Relaxed structures: amorphous Sn52Al30In18 oxide

A learned potential made each cell by melting and quenching, and DFT then relaxed it at 0 K.

A cell of the glass, with its volume free (Al11In7O65Sn19), relaxed in r2SCAN+rVV10:
102
Lattice="10.7322 0 0 0 10.7322 0 0 0 10.7322" pbc="T T T"
O 1.378 1.421 0.191
O 4.269 1.913 0.181
O 2.966 6.943 0.168
O 2.823 3.947 0.282
O 0.972 9.008 0.35
Sn 10.009 6.744 0.454
O 6.735 3.721 0.8
O 6.684 6.341 1.05
Al 2.624 8.528 0.991
Sn 8.091 2.302 1.164
O 0.681 5.468 1.164
In 0.213 0.006 1.282
Sn 2.661 2.293 1.537
O 8.861 0.586 1.703
O 4.369 8.133 1.805
O 5.921 0.293 1.908
O 9.632 3.452 2.175
O 9.42 6.788 2.315
Al 7.685 6.96 2.39
In 5.838 4.504 2.513
O 1.781 0.801 2.722
Al 0.428 4.714 2.747
O 2.01 8.356 2.669
O 7.362 8.667 2.653
O 4.362 2.68 2.811
Sn 5.44 9.318 2.934
O 10.133 9.663 2.903
Al 8.454 10.078 2.903
O 1.817 3.542 3.037
O 7.22 2.64 3.116
O 4.172 5.323 3.44
O 7.104 5.834 3.638
In 0.208 7.988 3.728
In 3.236 7.159 3.817
O 1.307 6.056 3.901
Sn 5.737 1.441 3.968
Sn 9.009 3.158 4.04
O 4.49 10.625 4.07
O 7.465 0.024 4.24
O 10.149 4.746 4.27
Sn 3.457 3.719 4.427
O 5.213 7.909 4.414
O 10.266 1.676 4.62
Sn 1.387 0.756 4.708
O 9.188 7.92 4.885
O 5.493 3.307 5.036
O 1.132 9.542 5.108
O 3.086 1.89 5.318
Sn 6.619 6.853 5.332
Al 0.752 5.127 5.426
O 8.299 2.97 5.886
O 2.803 7.616 5.906
O 2.563 4.705 5.967
O 5.938 0.946 6.093
O 7.995 5.711 6.337
Sn 7.408 10.322 6.251
Al 10.115 2.019 6.435
O 0.43 3.585 6.371
O 5.457 5.594 6.412
O 7.168 8.367 6.542
Al 2.059 9.098 6.517
O 0.884 0.956 6.704
Sn 6.726 3.947 6.736
O 0.409 6.329 6.657
Sn 9.386 7.128 6.653
O 8.941 0.63 6.873
O 3.387 10.174 6.894
Sn 4.178 1.273 7.026
In 3.776 6.445 7.261
Al 1.708 3.925 7.567
O 5.198 2.963 7.817
O 9.497 8.415 8.137
O 9.995 2.328 8.194
O 2.677 2.431 8.206
O 1.633 9.251 8.329
O 7.282 10.273 8.357
O 7.795 3.91 8.526
O 2.909 5.012 8.494
O 4.261 7.955 8.579
Al 3.495 9.545 8.747
O 4.588 0.299 8.775
In 1.073 1.102 8.836
Sn 8.628 0.987 8.975
O 0.635 4.241 9.05
O 6.9 6.809 9.014
Al 9.652 3.783 9.243
Sn 7.71 8.556 9.254
Al 0.178 8.811 9.412
Sn 4.112 3.404 9.52
O 10.229 10.586 9.548
O 0.475 6.968 9.595
O 5.126 5.093 9.838
Sn 7.099 5.116 10.078
Sn 1.804 5.512 10.195
O 7.087 1.257 10.309
O 9.092 5.204 10.279
O 9.319 2.462 10.388
In 5.009 7.317 10.52
O 6.238 9.073 10.545
O 3.528 9.709 10.606
Sn 5.357 0.186 10.659
O 9.124 8.443 10.663

A cell of the glass, with its volume free (Al11In7O65Sn19), relaxed in r2SCAN+rVV10:
102
Lattice="10.7063 0 0 0 10.7063 0 0 0 10.7063" pbc="T T T"
Al 10.627 7.227 0.122
O 4.737 7.017 0.162
O 1.479 7.986 0.227
O 1.911 2.502 0.316
O 8.894 4.412 0.301
In 5.683 3.019 0.36
O 0.72 5.303 0.381
Sn 9.885 10.562 0.503
O 3.869 4.295 0.6
O 3.182 9.768 0.863
Sn 3.166 1.103 1.207
Al 9.151 2.826 1.184
O 6.176 4.904 1.215
Sn 7.82 5.943 1.168
Sn 5.306 8.723 1.17
O 8.029 10.202 1.237
O 7.46 2.231 1.278
O 9.625 6.834 1.618
O 7.092 7.787 1.781
O 10.013 1.346 1.912
Sn 4.391 5.766 1.886
In 2.133 8.249 2.146
O 10.615 9.371 2.105
O 4.597 2.11 2.185
O 5.4 10.352 2.268
Sn 0.837 4.926 2.363
O 2.415 6.118 2.4
Sn 8.776 8.711 2.531
Sn 6.944 0.807 2.603
O 10.03 3.634 2.604
O 4.374 7.699 2.627
O 2.14 0.676 3.051
O 1.9 3.374 3.132
O 7.76 5.38 3.271
Sn 0.43 1.984 3.489
O 4.639 4.563 3.491
O 7.977 10.186 3.765
O 6.979 2.333 3.997
In 3.772 2.689 4.015
O 0.281 5.982 3.987
O 2.061 8.469 4.141
O 8.846 7.925 4.402
In 6.295 4.494 4.621
Sn 9.063 5.952 4.623
Sn 2.878 10.17 4.621
O 4.459 0.625 4.818
O 9.743 1.212 4.815
O 1.366 1.995 5.338
In 1.919 6.38 5.284
O 9.202 4.026 5.455
O 3.922 6.108 5.517
Sn 8.141 2.199 5.647
O 6.229 8.997 5.628
Sn 8.161 9.425 5.658
O 6.875 6.156 5.875
O 4.124 3.138 6.041
O 7.191 0.458 6.208
Sn 5.163 7.415 6.16
Al 5.411 10.586 6.156
O 3.939 9.148 6.318
O 1.81 10.365 6.257
O 9.969 9.64 6.437
Sn 0.154 0.756 6.55
O 6.759 3.441 6.462
O 1.126 4.687 6.472
O 9.755 6.353 6.486
O 1.561 7.646 6.832
Al 10.129 4.625 6.873
In 2.248 3.061 6.976
O 9.242 1.864 7.367
Al 2.408 9.138 7.412
O 5.058 0.752 7.683
Sn 10.426 7.905 7.664
O 8.282 8.184 7.679
Sn 5.313 2.953 7.796
In 7.388 5.86 8.003
O 1.202 1.477 8.073
O 5.536 7.343 8.094
O 9.023 4.497 8.258
O 0.933 9.222 8.571
O 3.476 3.115 8.665
O 5.663 4.808 8.758
O 3.317 9.657 8.908
Al 8.389 1.687 8.957
O 2.996 5.954 8.976
O 0.697 3.731 9.098
O 6.775 2.394 9.178
Al 4.678 6.281 9.234
O 10.379 6.522 9.208
Al 4.741 10.666 9.23
O 8.528 10.684 9.328
Sn 7.765 8.823 9.546
Al 0.783 1.936 9.728
Al 10.076 4.795 9.695
Sn 2.426 4.378 9.976
O 7.575 6.81 9.964
O 5.917 9.518 10.017
Al 1.958 9.454 10.063
O 9.698 2.049 10.212
O 4.517 1.241 10.406
O 9.596 8.668 10.404
O 1.017 0.236 10.505

A cell of the glass, with its volume free (Al10In6O62Sn19), relaxed in r2SCAN+rVV10:
97
Lattice="10.548 0 0 0 10.548 0 0 0 10.548" pbc="T T T"
Sn 1.163 1.375 0.162
O 9.739 1.627 0.178
O 3.063 0.669 0.288
Al 7.534 5.641 0.329
O 5.448 1.678 0.813
O 4.815 8.958 1.068
Sn 2.838 9.331 1.138
O 3.844 4.8 1.321
O 9.025 5.483 1.358
Sn 0.087 6.69 1.365
O 8.451 9.815 1.425
O 1.016 10.133 1.445
Sn 5.553 3.492 1.529
O 2.095 7.513 1.642
Sn 8.818 1.297 1.878
O 6.654 5.194 2.014
O 1.603 2.028 2.148
O 7.439 2.715 2.275
O 1.139 5.251 2.334
O 9.782 3.102 2.649
Al 8.432 4.268 2.563
Sn 3.017 6.04 2.779
O 9.905 7.913 2.901
Sn 5.446 9.328 3.027
Al 8.581 9.268 3.24
O 3.366 9.895 3.164
O 6.765 0.292 3.329
O 7.094 8.196 3.252
O 9.692 0.273 3.364
Sn 1.192 0.394 3.36
Sn 1 3.539 3.423
O 4.506 7.288 3.391
O 5.251 3.031 3.464
O 2.856 4.274 3.889
In 6.411 6.229 3.88
Al 6.616 1.936 4.042
O 8.283 5.216 3.978
O 1.921 6.932 4.302
Al 0.391 7.878 4.288
O 1.524 1.901 4.714
O 1.133 9.412 4.665
O 8.134 2.359 4.806
O 0.195 4.635 4.961
In 3.161 8.664 5.116
Sn 4.198 3.511 5.226
O 5.112 5.289 5.235
O 8.64 9.238 5.242
O 5.237 9.255 5.215
Al 9.153 5.651 5.376
O 5.572 1.93 5.538
O 10.263 7.054 5.665
O 7.422 6.743 5.772
Sn 1.479 5.782 6.045
Sn 6.939 8.63 6.262
O 10.26 0.753 6.364
Sn 9.037 2.594 6.471
O 2.942 4.57 6.569
O 2.952 10.266 6.579
O 2.797 7.33 6.716
Sn 1.54 1.605 6.783
O 3.463 2.202 6.769
O 8.779 4.635 6.759
Sn 4.862 0.674 6.903
Sn 9.78 9.452 7.003
O 6.778 10.478 7.072
O 0.319 3.112 7.249
In 4.401 6.038 7.19
O 5.703 7.682 7.741
O 5.9 4.737 7.801
O 0.616 5.82 7.849
In 7.557 6.041 7.817
O 8.409 8.108 7.836
O 0.959 8.85 7.818
O 8.223 2.342 8.237
Al 2.485 9.858 8.324
Al 7.482 0.748 8.577
O 5.817 1.73 8.611
O 1.575 0.796 8.683
O 4.262 10.371 8.73
O 9.121 10.37 8.717
In 10.193 4.205 8.936
Al 5.789 3.474 8.95
Sn 1.427 7.219 8.998
O 3.33 6.125 9.097
O 8.621 5.376 9.432
O 4.079 3.14 9.56
In 5.426 8.582 9.632
O 2.658 8.681 9.697
O 6.859 10.086 9.773
Al 4.494 1.313 9.951
O 1.278 3.257 9.975
Sn 8.513 8.94 10.093
Sn 2.783 4.549 10.167
O 10.261 7.925 10.326
O 6.498 4.198 10.373
O 1.07 5.752 10.358
O 7.129 7.35 10.375

A cell of the glass, with its volume free (Al12In6O65Sn19), relaxed in r2SCAN+rVV10:
102
Lattice="10.7705 0 0 0 10.7705 0 0 0 10.7705" pbc="T T T"
In 1.663 5.839 0.001
O 8.848 7.799 0.106
O 4.912 5.832 0.186
Al 10.234 0.968 0.641
O 6.19 8.437 0.71
O 9.373 2.536 0.778
Sn 5.922 1.751 1.173
In 1.893 9.373 1.258
O 0.921 7.502 1.382
O 3.691 8.302 1.396
O 0.717 4.791 1.503
Sn 9.479 4.441 1.687
O 0.458 0.153 1.816
O 2.201 2.127 1.772
O 8.665 10.013 1.771
Sn 5.378 5.129 1.917
In 9.604 8.12 2.059
O 4.942 3.189 2.23
O 7.285 4.503 2.296
Sn 5.201 8.983 2.447
O 3.201 5.497 2.522
O 5.322 0.236 2.586
O 7.42 1.714 2.694
O 9.554 6.134 2.701
Al 1.617 0.927 3.052
Sn 0.936 6.243 3.135
In 2.85 3.529 3.209
O 5.379 6.724 3.275
O 2.407 10.09 3.252
O 7.032 8.767 3.373
Al 7.628 3.254 3.538
O 9.363 3.498 3.453
Sn 7.846 10.675 3.514
O 0.05 7.988 3.753
O 1.044 4.458 4.163
Al 3.852 6.17 4.19
O 0.562 1.639 4.303
O 3.017 1.699 4.266
O 2.414 7.182 4.357
O 4.627 9.016 4.435
O 4.279 4.475 4.548
O 9.475 10.194 4.481
In 4.87 0.738 4.724
Al 10.532 3.267 4.782
Sn 6.419 7.583 4.938
Sn 2.607 9.13 5.045
O 6.973 3.194 5.137
O 6.807 0.227 5.187
Al 10.154 8.636 5.238
O 8.546 7.774 5.31
O 9.362 1.94 5.54
Al 10.492 0.507 5.57
O 0.787 9.691 5.642
O 7.005 5.787 5.72
O 4.614 6.573 5.819
Sn 5.488 4.238 6.109
O 9.613 4.315 6.179
O 3.399 10.687 6.246
O 4.694 2.283 6.256
Sn 2.644 1.832 6.401
Sn 8.949 6.137 6.377
O 10.631 7.358 6.594
O 1.889 3.587 6.707
O 6.35 8.516 6.673
O 0.77 1.157 6.945
Sn 8.2 2.771 6.852
O 2.873 8.395 7.102
In 7.306 10.332 7.148
O 9.386 10.503 7.067
Al 3.937 6.967 7.365
O 6.865 4.01 7.712
O 2.476 6.021 7.728
O 6.815 1.435 7.82
O 4.38 4.151 7.981
Al 2.603 4.32 8.092
Sn 1.188 7.612 8.101
Al 6.772 7.631 8.135
O 8.229 6.576 8.253
Sn 10.475 0.56 8.533
O 3.074 1.438 8.457
O 9.25 2.444 8.588
O 5.251 6.88 8.552
Sn 3.028 10.191 8.588
O 1.041 9.608 8.654
Sn 5.591 2.72 8.828
O 7.431 9.071 8.859
O 4.677 9.345 9.125
O 0.116 6.456 9.337
O 2.207 3.974 9.794
Al 9.189 6.481 9.771
O 2.575 7.507 9.846
O 0.587 1.534 10.09
Al 8.586 3.155 10.062
O 9.422 10.718 10.176
O 6.861 3.051 10.408
Sn 4.563 7.738 10.371
Sn 2.489 1.992 10.513
O 4.495 2.235 10.48
O 8.962 4.876 10.49
O 2.732 10.689 10.627
O 6.586 0.397 10.738
Sn 7.749 9.599 10.724

A cell of the glass, with its volume free (Al11In7O65Sn19), relaxed in r2SCAN+rVV10:
102
Lattice="10.7316 0 0 0 10.7316 0 0 0 10.7316" pbc="T T T"
Sn 3.257 3.203 0.049
O 7.981 7.029 0.257
Al 6.487 3.303 0.453
O 6.731 0.252 0.677
Sn 0.018 3.465 0.722
O 5.288 7.227 0.654
Sn 10.454 0.162 0.806
In 5.422 9.477 0.916
O 1.57 6.667 1.024
Al 3.432 6.801 1.006
O 3.248 8.691 1.086
O 4.945 2.851 1.218
Al 8.736 5.66 1.213
O 7.63 4.186 1.417
O 1.973 3.343 1.625
O 1.339 0.027 1.864
O 10.045 2.045 1.958
O 10.255 5.057 2.019
O 9.642 7.769 2.118
O 4.379 0.104 2.197
O 9.103 10.503 2.399
Al 5.213 1.58 2.736
O 3.872 6.253 2.663
In 5.941 6.691 2.682
O 6.686 8.743 2.731
O 6.892 2.226 2.823
Sn 0.428 6.714 2.839
Al 8.517 8.917 2.804
Sn 2.738 9.824 2.813
O 7.887 5.947 2.972
Al 7.389 4.078 3.175
Sn 8.702 1.501 3.313
In 2.925 4.16 3.319
O 1.693 8.217 3.492
O 4.002 2.438 3.706
O 5.768 4.606 3.73
O 1.786 5.702 3.939
O 4.071 8.57 3.906
O 8.75 3.394 4.151
Al 2.981 7.073 4.209
O 5.743 0.46 4.496
O 2.52 0.18 4.648
O 8.584 8.915 4.594
O 10.399 6.711 4.822
Sn 5.766 9.195 4.777
In 8.422 6.78 4.924
O 6.326 7.22 4.946
Al 3.15 1.808 5.085
O 8.675 1.017 5.239
O 2.149 3.248 5.285
O 3.91 6.12 5.425
Sn 5.728 5.331 5.573
O 7.699 5.04 5.818
Sn 8.631 3.15 6.185
O 2.092 7.762 6.173
Sn 2.32 9.719 6.239
Al 5.936 0.869 6.281
Sn 9.001 10.036 6.281
O 4.191 1.455 6.44
O 6.852 9.871 6.438
O 6.689 2.477 6.524
O 4.415 9.25 6.528
O 0.354 10.292 6.543
O 10.393 2.426 6.745
In 0.267 6.961 6.819
Sn 1.189 3.717 6.975
O 10.272 4.991 7.164
O 9.399 8.325 7.312
O 5.197 4.872 7.379
In 3.613 6.721 7.442
O 2.008 5.422 7.765
O 1.923 2.133 7.917
O 8.831 0.412 8.047
O 8.264 3.761 8.094
Al 5.552 9.276 8.066
O 2.556 10.358 8.089
O 5.733 0.485 8.155
O 5.368 7.435 8.206
In 0.235 0.875 8.334
Sn 6.281 3.482 8.338
Sn 3.733 1.254 8.422
O 8.006 6.435 8.52
Al 9.229 5.135 8.689
O 4.394 3.024 9.038
O 10.547 6.753 9.09
O 7.075 9.029 9.109
O 2.573 7.608 9.202
Sn 8.971 8.121 9.355
Sn 7.486 0.306 9.596
Sn 6.372 6.633 9.739
O 4.575 9.576 9.653
O 7.027 2.279 9.842
Sn 1.565 5.95 9.832
O 1.317 3.939 9.921
O 0.708 9.952 9.926
O 6.197 4.683 10.02
Sn 2.615 9.512 10.014
O 10.421 1.734 10.238
O 3.023 1.145 10.311
O 9.48 4.736 10.413
O 9.025 9.805 10.505
O 3.458 5.342 10.609

A cell of the glass, with its volume free (Al11In7O65Sn19), relaxed in r2SCAN+rVV10:
102
Lattice="10.7896 0 0 0 10.7896 0 0 0 10.7896" pbc="T T T"
Sn 5.721 9.553 0.209
Al 9.296 1.769 0.395
Al 2.446 5.475 0.41
O 6.404 7.71 0.434
O 2.024 7.139 0.453
O 1.135 4.294 0.566
Al 7.657 3.837 0.711
O 6.334 5.059 0.672
Sn 1.927 9.06 0.742
Sn 1.662 2.286 0.876
O 10.187 6.037 1.273
In 8.997 9.72 1.271
Al 5.068 1.758 1.378
O 9.259 3.402 1.411
O 2.222 0.347 1.463
O 6.981 10.26 1.588
O 3.595 2.693 1.711
O 0.126 8.956 1.691
O 9.672 0.853 1.894
O 6.519 2.664 1.884
Al 10.634 4.386 1.97
O 3.211 5.353 2.054
In 6.675 6.611 2.137
O 3.295 8.803 2.352
O 4.894 0.406 2.574
O 1.042 3.11 2.722
Sn 10.282 7.356 2.8
O 8.338 7.856 2.753
O 7.487 5.007 3.224
Sn 3.138 6.961 3.318
Sn 3.124 10.619 3.278
Al 6.497 10.672 3.308
Sn 3.003 3.679 3.391
Al 9.497 1.054 3.619
O 5.13 6.706 3.566
O 1.284 7.537 3.624
Sn 6.852 3.184 3.803
O 10.378 5.429 3.754
O 8.278 10.6 3.798
O 8.851 2.655 4.084
O 1.344 10.321 4.09
O 6.239 9.236 4.32
O 2.872 1.835 4.395
O 4.89 3.545 4.447
O 6.318 1.317 4.459
O 2.523 5.265 4.519
O 10.028 8.559 4.63
In 8.496 5.586 4.947
Al 1.034 8.678 5.024
O 3.326 8.146 5.086
Sn 8.176 9.047 5.084
O 10.255 0.945 5.246
Sn 5.366 7.658 5.332
O 3.83 10.622 5.325
O 7.388 7.196 5.538
Sn 1.417 0.952 5.659
Sn 4.735 1.577 5.695
O 0.812 3.173 5.682
Sn 0.891 5.297 5.708
O 7.322 3.85 5.75
Sn 9.618 2.832 6.003
O 0.768 7.266 6.198
O 9.777 4.862 6.4
O 4.582 6.163 6.49
O 1.556 9.737 6.469
In 5.476 4.389 6.569
Al 3.37 9.335 6.693
O 5.139 8.846 6.866
O 7.716 9.714 6.943
O 4.029 2.914 6.985
O 6.182 1.177 7.188
O 2.088 5.088 7.326
O 1.455 1.452 7.625
Al 5.98 10.213 7.584
O 9.212 2.011 7.744
Al 0.816 8.135 7.788
O 4.047 10.681 7.86
O 2.632 8.148 7.957
O 10.282 9.346 8.01
Sn 3.432 6.382 8.25
In 2.393 3.301 8.281
In 7.296 2.417 8.481
O 6.328 4.279 8.472
O 8.108 7.055 8.619
In 10.734 0.524 8.827
Sn 8.463 9.068 8.813
O 0.431 6.812 8.907
O 5.076 6.985 9.091
O 6.588 9.802 9.21
Sn 3.331 0.255 9.626
Sn 6.643 5.998 9.648
O 3.169 4.951 9.662
O 1.501 10.148 9.82
O 2.778 2.134 9.946
O 9.059 0.073 10.087
Sn 9.753 6.451 10.083
O 8.444 4.982 10.166
O 0.104 1.939 10.436
O 7.77 2.383 10.448
O 9.103 8.275 10.585
O 3.811 9.306 10.558
O 5.068 0.818 10.669
